Relaxed structures from a DFT study of these cases:
- Fe on Ga's site with added H near the interface of amorphous Al2O3 on amorphous InGaZnO4
- Fe on Ga's site near the interface of amorphous Al2O3 on amorphous InGaZnO4

They can include metastable forms and reference structures, such as a clean host or a free molecule. Learned potentials proposed many of the starting structures, and made any amorphous part.

A periodic cell (Al52FeGa19HIn20O158Zn20, charge +3, net moment 3 μB), relaxed in r2SCAN:
271
Lattice="11 0 0 0 11 0 0 0 25.6374" pbc="T T T"
Ga 8.275 3.729 0.097
O 7.583 9.471 0.205
O 0.279 9.901 0.228
In 2.613 3.974 0.49
Zn 6.834 0.146 0.743
Zn 3.505 0.557 0.675
O 5.735 7.2 0.668
In 9.417 9.093 1.036
Ga 5.707 5.312 1.076
In 3.616 7.546 1.071
O 1.428 7.729 1.131
O 5.811 3.221 1.163
O 9.007 5.206 1.171
In 0.022 6.15 1.204
O 3.858 5.407 1.33
Zn 0.094 2.882 1.595
O 9.133 3.005 1.622
O 3.333 9.851 1.629
O 0.273 0.967 1.693
O 3.012 2.207 1.662
Zn 1.459 9.642 1.827
O 0.945 4.469 2.206
O 5.779 0.294 2.404
O 9.632 7.517 2.513
O 8.755 10.609 2.455
Ga 5.81 2.136 2.578
O 6.41 5.563 2.864
Zn 8.437 5.845 3.029
Ga 10.334 0.283 3.101
O 4.307 7.728 3.089
Ga 2.847 2.038 3.468
O 0.378 9.728 3.482
In 4.243 9.905 3.531
Zn 8.882 2.901 3.566
O 1.031 6.719 3.668
O 7.207 2.09 3.777
O 4.607 2.7 3.902
Zn 4.984 4.722 3.955
Ga 1.324 4.89 3.989
Ga 10.715 7.976 3.961
In 7.35 10.928 4.133
O 2.887 0.393 4.246
Zn 2.855 7.133 4.215
O 9.401 4.574 4.283
In 6.031 7.348 4.288
O 1.657 3.035 4.417
O 10.117 1.489 4.482
O 5.998 9.407 4.518
O 3.207 5.217 4.569
O 7.933 6.895 4.987
Zn 1.549 10.176 5.044
O 2.905 8.823 5.119
Ga 5.703 2.466 5.519
O 6.187 4.261 5.524
O 8.761 10.096 5.474
Zn 0.123 2.985 5.67
O 10.644 8.138 5.758
O 6.567 0.935 5.932
O 0.843 4.956 5.919
In 8.335 5.004 5.991
O 5.059 6.848 6.12
In 2.772 4.083 6.363
In 9.755 0.578 6.487
O 4.136 2.407 6.623
In 8.658 8.261 6.567
Zn 0.284 6.582 6.773
O 0.82 10.775 6.754
In 3.83 8.289 6.912
Zn 2.717 0.944 7.029
O 9.709 2.68 7.031
O 1.502 2.572 7.205
Zn 5.716 5.414 7.275
O 4.115 10.405 7.263
O 9.39 6.341 7.413
In 6.347 10.827 7.634
O 1.709 7.715 7.68
O 7.43 4.446 7.798
O 7.047 8.828 7.79
O 3.993 4.592 8.043
Ga 0.814 9.343 7.951
O 8.412 0.467 8.129
In 8.065 2.588 8.556
Ga 4.371 2.672 8.566
O 10.091 9.123 8.63
O 6.05 1.911 8.675
In 0.182 3.066 8.759
Zn 8.496 5.547 9.044
O 4.156 8.314 9.014
O 3.289 1.157 9.074
Ga 3.852 10.225 9.155
O 5.932 6.112 9.274
O 1.945 9.782 9.432
O 10.94 1.148 9.533
In 6.274 8.157 9.626
O 9.443 3.874 9.707
Zn 2.242 7.648 9.685
O 5.662 10.385 9.748
Ga 4.396 5.309 9.801
O 1.529 4.055 10.042
In 9.356 10.941 9.963
Zn 1.65 0.59 10.11
Ga 9.905 7.984 10.122
O 8.283 7.092 10.242
O 4.363 3.499 10.344
O 0.396 6.971 10.349
Zn 6.085 1.204 10.536
O 8.033 1.491 10.564
O 3.291 6.413 10.787
Ga 2.73 3.153 11.176
O 9.735 9.412 11.319
In 0.445 5.251 11.459
O 2.154 1.522 11.694
In 9.07 2.714 11.851
H 2.937 5.312 11.933
O 5.988 8.539 11.9
O 3.494 9.211 11.879
Zn 7.61 6.33 12.027
Fe 4.404 7.521 12.064
O 5.213 1.201 12.217
O 10.879 3.499 12.333
O 8.173 4.57 12.417
O 5.497 6.164 12.355
Zn 5.058 10.319 12.431
O 2.826 4.493 12.501
O 10.112 0.946 12.799
Ga 0.924 1.243 13.04
Ga 9.829 9.028 13.136
O 8.361 7.784 13.238
Ga 2.288 9.073 13.312
O 0.565 8.264 13.383
Zn 4.43 4.922 13.543
O 3.334 7.264 13.466
O 0.343 5.609 13.551
Ga 5.948 2.003 13.662
O 7.809 2.161 13.699
Ga 6.762 8.428 13.836
O 1.621 10.744 13.852
O 5.906 3.806 13.969
Al 0.05 3.963 14.143
Al 7.759 4.077 14.071
O 6.276 10.179 14.071
O 1.046 2.503 14.318
Al 0.6 6.949 14.602
O 9.535 9.918 14.69
In 9.321 1.036 14.831
O 9.411 3.733 14.877
O 7.489 5.597 15.041
O 3.164 9.196 15.036
O 5.762 7.621 15.248
O 5.337 1.449 15.35
O 4.18 5.703 15.387
Al 3.689 7.498 15.355
O 2.001 6.732 15.596
Al 2.025 10.435 15.616
O 10.251 7.226 15.676
Al 6.187 10.928 15.679
O 3.114 3.413 15.793
Al 5.876 5.728 15.882
O 0.693 4.274 15.994
Al 1.449 2.513 16.07
Al 2.472 5.047 16.072
Al 8.676 6.489 16.073
O 7.819 0.321 16.229
Al 9.895 8.963 16.191
O 2.303 0.998 16.282
O 0.571 9.65 16.334
Al 4.63 2.766 16.399
O 8.211 8.239 16.358
O 10.57 1.865 16.472
Al 9.796 3.536 16.697
O 5.791 4.1 16.759
O 5.552 9.746 16.805
Al 6.563 8.239 16.962
O 8.931 5.123 17.203
O 8.09 2.785 17.277
O 3.947 7.665 17.288
O 6.663 6.411 17.398
Al 7.297 4.299 17.655
O 2.79 10.169 17.673
Al 7.904 1.13 17.799
O 2.518 5.224 17.833
O 4.327 1.944 17.912
Al 4.231 9.3 17.876
O 1.573 2.586 18.032
Al 1.058 9.589 18.045
Al 2.676 1.053 18.127
Al 2.756 6.868 18.364
O 10.184 9.086 18.417
O 10.348 3.501 18.493
O 1.397 7.951 18.546
Al 10.914 1.773 18.625
O 6.491 0.522 18.669
O 9.35 0.786 18.739
Al 1.181 4.296 18.654
O 6.779 8.517 18.736
O 0.909 0.198 18.805
O 0.14 5.734 18.881
Al 9.48 5.04 19.226
Al 7.235 6.795 19.166
Al 10.726 7.428 19.239
O 8.975 6.839 19.322
O 7.483 4.752 19.35
Al 5.124 1.513 19.463
Al 9.498 10.26 19.61
O 4.586 9.348 19.655
Al 6.408 9.978 19.819
O 3.391 0.872 19.873
O 3.494 6.732 19.959
O 1.913 4.237 20.34
O 0.476 1.905 20.429
O 5.976 2.835 20.421
O 5.984 6.413 20.375
O 8.03 10.165 20.516
Al 0.985 0.188 20.7
Al 6.167 4.649 20.789
Al 4.87 7.771 20.764
O 2.087 9.758 20.836
O 5.624 0.375 20.928
O 9.787 4.681 20.947
O 0.147 7.479 20.961
O 10.479 10.309 21.031
Al 3.766 10.459 20.961
Al 2.974 5.469 21.076
Al 1.309 2.997 21.471
O 6.217 8.804 21.491
O 4.403 4.574 21.662
Al 6.585 1.735 21.753
Al 0.08 5.787 21.798
Al 1.683 8.164 21.756
O 3.632 8.267 22.005
Al 7.638 9.589 22.136
O 1.851 6.29 22.155
O 8.248 2.304 22.255
O 7.2 4.83 22.301
Al 8.886 4.151 22.397
O 0.993 0.445 22.522
O 2.701 2.43 22.484
O 0.482 3.992 22.632
Al 10.631 10.195 22.832
O 3.879 10.931 22.767
Al 4.144 3.343 22.909
O 9.094 9.052 22.978
O 7.114 0.1 23.105
O 5.604 2.338 23.131
O 9.84 5.987 23.056
Al 2.46 0.838 23.3
O 0.782 8.828 23.27
O 5.062 6.483 23.61
Al 4.164 7.943 23.631
Al 6.599 5.767 23.685
Al 5.372 10.856 23.732
Al 8.463 1.347 23.766
Al 9.319 7.456 23.767
O 9.951 0.443 24.146
O 9.314 3.692 24.171
O 7.62 7.146 24.206
O 5.391 9.15 24.241
Al 0.095 3.949 24.315
O 4.065 3.459 24.678
O 2.859 8.078 24.774
O 2.12 0.536 24.962
Al 5.691 2.618 25.037
Al 1.067 8.389 25.007
O 6.683 4.627 25.093
O 7.522 1.951 25.186
O 1.014 5.127 25.245
Al 6.573 8.208 25.174
O 5.201 0.795 25.255
O 0.518 2.552 25.302
O 10.279 7.631 25.264
Al 0.387 0.73 25.445

A periodic cell (Al52FeGa19HIn20O158Zn20, charge +2, net moment 4 μB), relaxed in r2SCAN:
271
Lattice="11 0 0 0 11 0 0 0 25.6374" pbc="T T T"
O 7.577 9.481 0.232
Ga 8.301 3.74 0.309
O 0.271 9.915 0.252
In 2.583 3.947 0.499
Zn 6.928 0.246 0.659
Zn 3.54 0.53 0.662
O 5.708 7.191 0.659
Ga 5.706 5.306 1.064
O 8.988 5.309 1.098
In 10.957 6.138 1.145
In 3.583 7.511 1.076
O 1.394 7.714 1.134
In 9.41 9.079 1.06
O 5.857 3.22 1.181
O 3.853 5.377 1.348
O 3.092 2.19 1.645
O 9.075 2.647 1.618
Zn 10.978 2.894 1.631
O 3.34 9.821 1.616
O 0.417 0.973 1.754
Zn 1.464 9.633 1.838
O 0.938 4.465 2.179
O 5.832 0.264 2.358
O 9.643 7.529 2.548
O 8.808 10.575 2.503
Ga 5.795 2.095 2.564
O 6.421 5.553 2.861
Zn 8.48 5.783 2.951
Ga 10.378 0.305 3.094
O 4.326 7.7 3.084
Ga 2.838 2.011 3.433
Zn 8.833 2.865 3.507
O 0.406 9.725 3.502
In 4.294 9.882 3.492
O 1.062 6.719 3.714
O 7.147 2.068 3.84
O 4.595 2.679 3.892
Zn 4.986 4.681 3.911
Ga 1.344 4.88 3.957
Ga 10.738 7.978 3.975
In 7.39 10.898 4.14
O 2.946 0.379 4.229
Zn 2.886 7.123 4.228
O 9.392 4.52 4.267
In 6.082 7.312 4.255
O 1.662 3.019 4.388
O 10.114 1.461 4.512
O 6.04 9.368 4.486
O 3.229 5.197 4.578
O 7.955 6.871 5.042
Zn 1.606 10.179 5.013
O 2.959 8.823 5.116
Ga 5.735 2.399 5.464
O 6.221 4.2 5.489
Zn 0.09 2.983 5.626
O 8.741 10.075 5.56
O 10.67 8.143 5.783
O 0.845 4.925 5.891
O 6.558 0.867 5.952
In 8.373 4.973 5.999
O 5.117 6.833 6.114
In 2.762 4.041 6.346
In 9.779 0.576 6.51
O 4.155 2.404 6.624
In 8.681 8.223 6.611
Zn 0.318 6.555 6.736
O 0.869 10.776 6.724
In 3.887 8.272 6.895
Zn 2.724 0.93 7.024
O 9.665 2.712 7.012
Zn 5.684 5.283 7.111
O 1.478 2.555 7.179
O 4.188 10.373 7.271
O 9.448 6.289 7.42
O 1.762 7.682 7.62
In 6.396 10.767 7.663
O 7.369 4.532 7.832
O 7.086 8.765 7.899
Ga 0.846 9.302 7.86
O 4.042 4.625 8.032
O 8.427 0.456 8.151
In 8.04 2.599 8.525
Ga 4.392 2.632 8.555
O 10.158 9.102 8.608
O 6.066 1.857 8.666
In 0.199 3.103 8.771
O 3.301 1.12 9.043
O 4.206 8.256 9.002
Zn 8.547 5.544 9.064
Ga 3.887 10.192 9.146
O 1.987 9.75 9.357
O 10.934 1.148 9.457
Zn 2.262 7.653 9.616
O 9.399 3.822 9.665
In 6.284 8.081 9.717
Ga 4.313 5.252 9.819
O 5.656 10.346 9.844
O 5.955 6.032 9.894
Zn 1.625 0.547 10.023
O 1.65 3.974 9.984
In 9.361 10.968 9.99
Ga 10.073 7.993 10.119
O 4.393 3.426 10.318
O 8.455 7.095 10.259
O 0.53 6.973 10.41
Zn 6.107 1.215 10.553
O 8.04 1.514 10.587
O 3.188 6.384 10.783
Ga 2.787 3.023 11.191
O 9.822 9.437 11.308
O 2.133 1.386 11.646
In 1.117 5.335 11.617
H 5.766 5.792 11.743
In 9.152 2.811 11.765
O 3.441 9.189 11.898
O 5.896 8.411 11.969
Zn 8.294 6.364 12.082
Fe 4.216 7.486 12.09
O 5.187 1.185 12.216
O 10.924 3.641 12.27
O 8.102 4.571 12.397
Zn 5.08 10.287 12.377
O 2.702 4.207 12.571
O 5.258 6.046 12.552
O 10.103 0.985 12.746
Ga 0.918 1.258 13.014
Ga 9.862 9.153 13.142
O 8.412 7.881 13.248
Ga 2.235 9.128 13.34
O 0.537 8.31 13.432
O 3.177 7.251 13.476
Zn 4.161 4.68 13.618
O 0.37 5.667 13.603
Ga 5.93 2.001 13.654
O 7.784 2.188 13.674
Ga 6.721 8.381 13.792
O 1.592 10.78 13.894
O 5.85 3.806 13.99
O 6.279 10.153 14.041
Al 0.038 3.994 14.08
Al 7.72 4.069 14.057
O 0.947 2.484 14.328
Al 0.57 6.999 14.665
O 9.542 10 14.705
In 9.312 1.117 14.807
O 9.4 3.739 14.846
O 7.484 5.617 15.002
O 3.15 9.205 15.035
O 5.719 7.604 15.216
O 5.31 1.433 15.338
O 4.122 5.709 15.381
Al 3.649 7.502 15.38
Al 6.186 10.918 15.647
O 1.964 6.769 15.671
O 10.205 7.263 15.713
Al 2.022 10.451 15.655
O 3.091 3.426 15.77
Al 5.845 5.71 15.807
O 0.671 4.283 16.002
Al 1.409 2.526 16.064
Al 2.43 5.058 16.094
Al 8.62 6.523 16.095
O 7.805 0.35 16.202
Al 9.855 9.01 16.198
O 2.292 1.029 16.287
O 8.159 8.289 16.327
O 0.554 9.657 16.34
Al 4.609 2.761 16.385
O 10.551 1.885 16.494
Al 9.796 3.568 16.681
O 5.77 4.106 16.728
O 5.521 9.749 16.773
Al 6.515 8.237 16.938
O 8.916 5.136 17.184
O 8.074 2.803 17.256
O 6.671 6.406 17.342
O 3.934 7.674 17.294
Al 7.275 4.314 17.631
O 2.768 10.181 17.646
Al 7.883 1.146 17.779
O 4.316 1.969 17.915
O 2.5 5.228 17.851
Al 4.213 9.316 17.871
O 1.554 2.608 18.032
Al 2.658 1.086 18.131
Al 1.032 9.603 18.051
Al 2.728 6.881 18.368
O 10.158 9.11 18.421
O 10.327 3.525 18.492
O 6.473 0.523 18.641
Al 10.888 1.791 18.611
O 1.376 7.972 18.564
O 9.325 0.806 18.732
Al 1.152 4.309 18.669
O 6.723 8.504 18.711
O 0.891 0.214 18.798
O 0.118 5.76 18.871
Al 9.456 5.062 19.206
Al 7.199 6.791 19.152
Al 10.697 7.448 19.245
O 7.463 4.765 19.328
O 8.943 6.859 19.292
Al 5.126 1.528 19.468
O 4.546 9.35 19.644
Al 9.475 10.288 19.617
Al 6.378 9.973 19.806
O 3.352 0.903 19.864
O 3.456 6.739 19.963
O 0.453 1.921 20.415
O 5.999 2.814 20.449
O 1.873 4.249 20.356
O 5.946 6.398 20.354
O 8.001 10.165 20.498
Al 0.975 0.205 20.694
Al 6.151 4.633 20.801
Al 4.843 7.769 20.763
O 2.078 9.774 20.837
O 5.571 0.365 20.88
O 9.765 4.734 20.931
Al 3.761 10.496 20.946
O 0.108 7.496 20.976
O 10.46 10.341 21.036
Al 2.945 5.477 21.083
Al 1.283 2.994 21.48
O 6.2 8.791 21.46
O 4.378 4.576 21.646
Al 6.604 1.671 21.82
Al 0.047 5.803 21.804
Al 1.664 8.187 21.768
O 3.607 8.244 22.017
Al 7.597 9.623 22.136
O 8.273 2.349 22.248
O 1.809 6.29 22.161
O 7.194 4.861 22.305
Al 8.885 4.202 22.391
O 0.986 0.485 22.507
O 2.682 2.464 22.505
O 0.404 3.966 22.631
Al 10.607 10.245 22.848
O 3.863 10.943 22.756
Al 4.139 3.369 22.924
O 6.992 0.11 23.005
O 9.067 9.084 22.982
O 5.609 2.4 23.129
O 9.786 5.95 23.087
Al 2.455 0.854 23.299
O 0.77 8.872 23.27
O 5.031 6.447 23.612
Al 4.147 7.916 23.643
Al 6.586 5.764 23.712
Al 5.349 10.838 23.736
Al 9.281 7.471 23.763
Al 8.707 1.723 23.868
O 10.003 0.531 24.18
O 9.312 3.545 24.216
O 7.585 7.172 24.198
Al 0.102 3.931 24.332
O 5.363 9.134 24.253
O 4.064 3.48 24.693
O 2.832 8.06 24.776
O 2.135 0.524 24.959
Al 5.716 2.647 25.022
Al 1.046 8.405 25.009
O 6.697 4.611 25.103
O 5.195 0.812 25.233
O 7.504 1.952 25.18
O 1.01 5.143 25.209
O 10.272 7.667 25.23
Al 6.56 8.228 25.201
O 0.582 2.574 25.352
Al 0.434 0.743 25.504

A periodic cell (Al52FeGa19HIn20O158Zn20, charge +2, net moment 4 μB), relaxed in r2SCAN:
271
Lattice="11 0 0 0 11 0 0 0 25.6374" pbc="T T T"
O 7.569 9.492 0.235
O 0.268 9.923 0.246
Ga 8.303 3.745 0.305
In 2.581 3.955 0.51
Zn 6.923 0.256 0.679
Zn 3.536 0.551 0.673
O 5.705 7.202 0.664
In 9.406 9.095 1.049
Ga 5.7 5.315 1.066
O 8.986 5.318 1.083
In 10.956 6.147 1.139
In 3.584 7.527 1.085
O 1.396 7.728 1.137
O 5.847 3.237 1.178
O 3.847 5.394 1.346
O 9.082 2.658 1.617
Zn 10.987 2.902 1.632
O 0.412 0.976 1.748
O 3.084 2.196 1.674
O 3.328 9.864 1.66
Zn 1.454 9.649 1.833
O 0.935 4.48 2.18
O 5.834 0.291 2.387
O 9.635 7.54 2.526
O 8.796 10.59 2.501
Ga 5.793 2.127 2.57
O 6.416 5.576 2.861
Zn 8.466 5.8 2.926
Ga 10.368 0.32 3.089
O 4.323 7.734 3.092
Ga 2.85 2.027 3.468
Zn 8.857 2.888 3.507
O 0.395 9.737 3.498
In 4.272 9.917 3.535
O 1.054 6.734 3.712
O 7.153 2.126 3.835
O 4.603 2.713 3.898
Zn 4.993 4.721 3.944
Ga 1.338 4.897 3.961
Ga 10.72 7.984 3.954
In 7.383 10.935 4.14
Zn 2.878 7.14 4.227
O 2.933 0.422 4.349
O 9.39 4.558 4.256
In 6.071 7.345 4.259
O 1.654 3.043 4.383
O 10.119 1.471 4.51
O 6.023 9.408 4.525
O 3.221 5.222 4.574
O 7.952 6.92 5.018
Zn 1.558 10.144 5.037
O 2.953 8.836 5.125
Ga 5.78 2.467 5.464
O 6.201 4.28 5.524
Zn 0.118 2.987 5.639
O 8.736 10.1 5.556
O 10.66 8.167 5.757
O 0.858 4.947 5.91
O 6.628 0.943 5.956
In 8.327 5.013 5.959
O 5.118 6.838 6.121
In 2.793 4.077 6.352
In 9.805 0.57 6.516
O 4.187 2.414 6.581
In 8.675 8.25 6.593
Zn 0.299 6.587 6.707
O 0.885 10.769 6.765
Zn 2.787 0.953 6.875
In 3.93 8.305 6.883
O 9.732 2.674 7.03
O 1.525 2.56 7.162
O 4.245 10.405 7.231
Zn 5.731 5.399 7.299
O 9.427 6.333 7.402
O 1.755 7.728 7.613
In 6.439 10.815 7.639
O 7.452 4.459 7.797
O 7.08 8.816 7.878
Ga 0.869 9.348 7.959
O 4.025 4.558 8.067
O 8.46 0.44 8.173
Ga 4.403 2.649 8.515
In 8.091 2.575 8.522
O 6.08 1.862 8.649
In 0.227 3.106 8.747
O 10.176 9.106 8.662
O 3.317 1.145 8.993
Zn 8.571 5.53 9.031
O 4.182 8.326 9.005
Ga 3.92 10.265 9.088
O 5.928 6.083 9.336
O 10.923 1.156 9.457
Zn 2.269 7.501 9.506
O 2.025 9.794 9.46
O 9.44 3.829 9.671
In 6.276 8.11 9.678
Ga 4.431 5.2 9.876
O 5.64 10.376 9.909
Zn 1.648 0.669 9.968
O 1.669 3.936 10.003
In 9.377 10.959 10.035
Ga 10.05 7.956 10.142
O 8.402 7.081 10.246
O 4.463 3.386 10.352
O 0.528 6.937 10.395
Zn 6.091 1.318 10.549
O 8.042 1.519 10.585
O 3.216 6.334 10.712
H 2.725 9.471 11.048
Ga 2.829 3.027 11.22
O 9.805 9.396 11.333
In 1.076 5.288 11.618
O 2.167 1.383 11.655
In 9.164 2.805 11.761
O 3.295 9.238 11.816
Fe 4.27 7.309 11.997
O 5.847 8.411 11.974
Zn 8.119 6.344 12.06
O 5.185 1.189 12.216
Zn 5.197 10.286 12.237
O 10.939 3.601 12.288
O 5.231 5.977 12.309
O 8.117 4.546 12.4
O 2.716 4.233 12.575
O 10.11 0.968 12.729
Ga 0.93 1.226 13.012
O 8.362 7.849 13.242
Ga 9.844 9.088 13.162
Ga 2.241 9.058 13.419
O 3.272 7.353 13.496
O 0.528 8.264 13.455
Zn 4.213 4.736 13.568
O 0.375 5.633 13.614
Ga 5.922 1.999 13.662
O 7.778 2.169 13.681
Ga 6.694 8.386 13.809
O 1.59 10.74 13.897
O 5.855 3.811 13.98
O 6.27 10.158 14.028
Al 0.044 3.962 14.099
Al 7.726 4.053 14.057
O 0.95 2.446 14.336
Al 0.559 6.954 14.689
O 9.536 9.973 14.703
In 9.312 1.094 14.8
O 9.399 3.713 14.852
O 7.481 5.599 15.006
O 3.148 9.209 15.1
O 5.721 7.592 15.229
O 5.309 1.431 15.345
O 4.129 5.692 15.367
Al 3.66 7.49 15.373
Al 6.179 10.91 15.642
O 1.97 6.751 15.672
O 10.195 7.243 15.729
Al 2.004 10.448 15.669
O 3.086 3.409 15.786
Al 5.845 5.692 15.818
O 0.67 4.265 15.999
Al 1.41 2.511 16.075
Al 2.438 5.043 16.09
Al 8.604 6.509 16.112
O 7.801 0.334 16.201
Al 9.85 8.995 16.206
O 2.292 1.016 16.303
O 8.156 8.281 16.336
Al 4.602 2.749 16.398
O 0.54 9.655 16.358
O 10.547 1.867 16.5
Al 9.786 3.545 16.687
O 5.765 4.093 16.739
O 5.521 9.742 16.776
Al 6.511 8.23 16.946
O 8.91 5.115 17.189
O 8.068 2.784 17.261
O 6.678 6.395 17.345
O 3.943 7.658 17.302
Al 7.272 4.293 17.642
O 2.761 10.174 17.679
Al 7.879 1.126 17.78
O 4.312 1.955 17.927
O 2.5 5.216 17.851
Al 4.208 9.306 17.87
O 1.549 2.596 18.043
Al 2.653 1.073 18.148
Al 1.028 9.593 18.068
Al 2.73 6.869 18.367
O 10.156 9.097 18.439
O 10.321 3.512 18.497
O 6.469 0.511 18.648
Al 10.882 1.78 18.62
O 1.373 7.956 18.564
O 9.32 0.793 18.738
Al 1.154 4.299 18.671
O 6.724 8.494 18.718
O 0.882 0.207 18.811
O 0.116 5.746 18.875
Al 9.455 5.048 19.209
Al 7.197 6.781 19.157
Al 10.695 7.435 19.248
O 7.459 4.752 19.336
O 8.941 6.844 19.292
Al 5.122 1.517 19.479
O 4.547 9.343 19.647
Al 9.473 10.279 19.628
Al 6.375 9.964 19.812
O 3.346 0.897 19.882
O 3.454 6.734 19.967
O 0.448 1.918 20.426
O 1.875 4.244 20.359
O 5.943 6.391 20.356
O 5.991 2.807 20.457
O 7.998 10.157 20.506
Al 0.972 0.201 20.704
Al 6.146 4.627 20.806
Al 4.841 7.764 20.765
O 2.071 9.766 20.841
O 5.569 0.356 20.889
O 9.762 4.726 20.937
O 0.102 7.488 20.979
O 10.455 10.34 21.048
Al 3.757 10.483 20.955
Al 2.943 5.474 21.088
Al 1.283 2.992 21.484
O 6.199 8.783 21.469
O 4.375 4.575 21.655
Al 6.599 1.667 21.826
Al 0.046 5.796 21.809
Al 1.659 8.181 21.769
O 3.606 8.248 22.018
Al 7.592 9.62 22.144
O 1.809 6.29 22.165
O 8.265 2.349 22.252
O 7.188 4.861 22.309
Al 8.876 4.2 22.394
O 0.986 0.479 22.518
O 2.68 2.46 22.511
O 0.413 3.972 22.633
O 3.862 10.94 22.765
Al 4.134 3.367 22.93
Al 10.604 10.243 22.855
O 6.993 0.112 23.014
O 9.064 9.085 22.991
O 5.603 2.394 23.137
O 9.783 5.948 23.092
Al 2.455 0.853 23.306
O 0.768 8.867 23.272
O 5.028 6.456 23.617
Al 4.147 7.927 23.645
Al 6.582 5.77 23.713
Al 5.348 10.847 23.746
Al 9.28 7.47 23.766
Al 8.7 1.722 23.871
O 9.999 0.535 24.185
O 9.313 3.544 24.214
O 7.583 7.177 24.202
Al 0.102 3.938 24.333
O 5.364 9.141 24.256
O 4.057 3.48 24.7
O 2.837 8.082 24.785
O 2.136 0.53 24.967
Al 5.714 2.654 25.027
Al 1.047 8.411 25.01
O 6.694 4.617 25.102
O 5.195 0.817 25.247
O 7.501 1.96 25.187
O 1.011 5.151 25.209
O 10.274 7.672 25.231
Al 6.559 8.234 25.203
O 0.587 2.582 25.352
Al 0.432 0.752 25.502
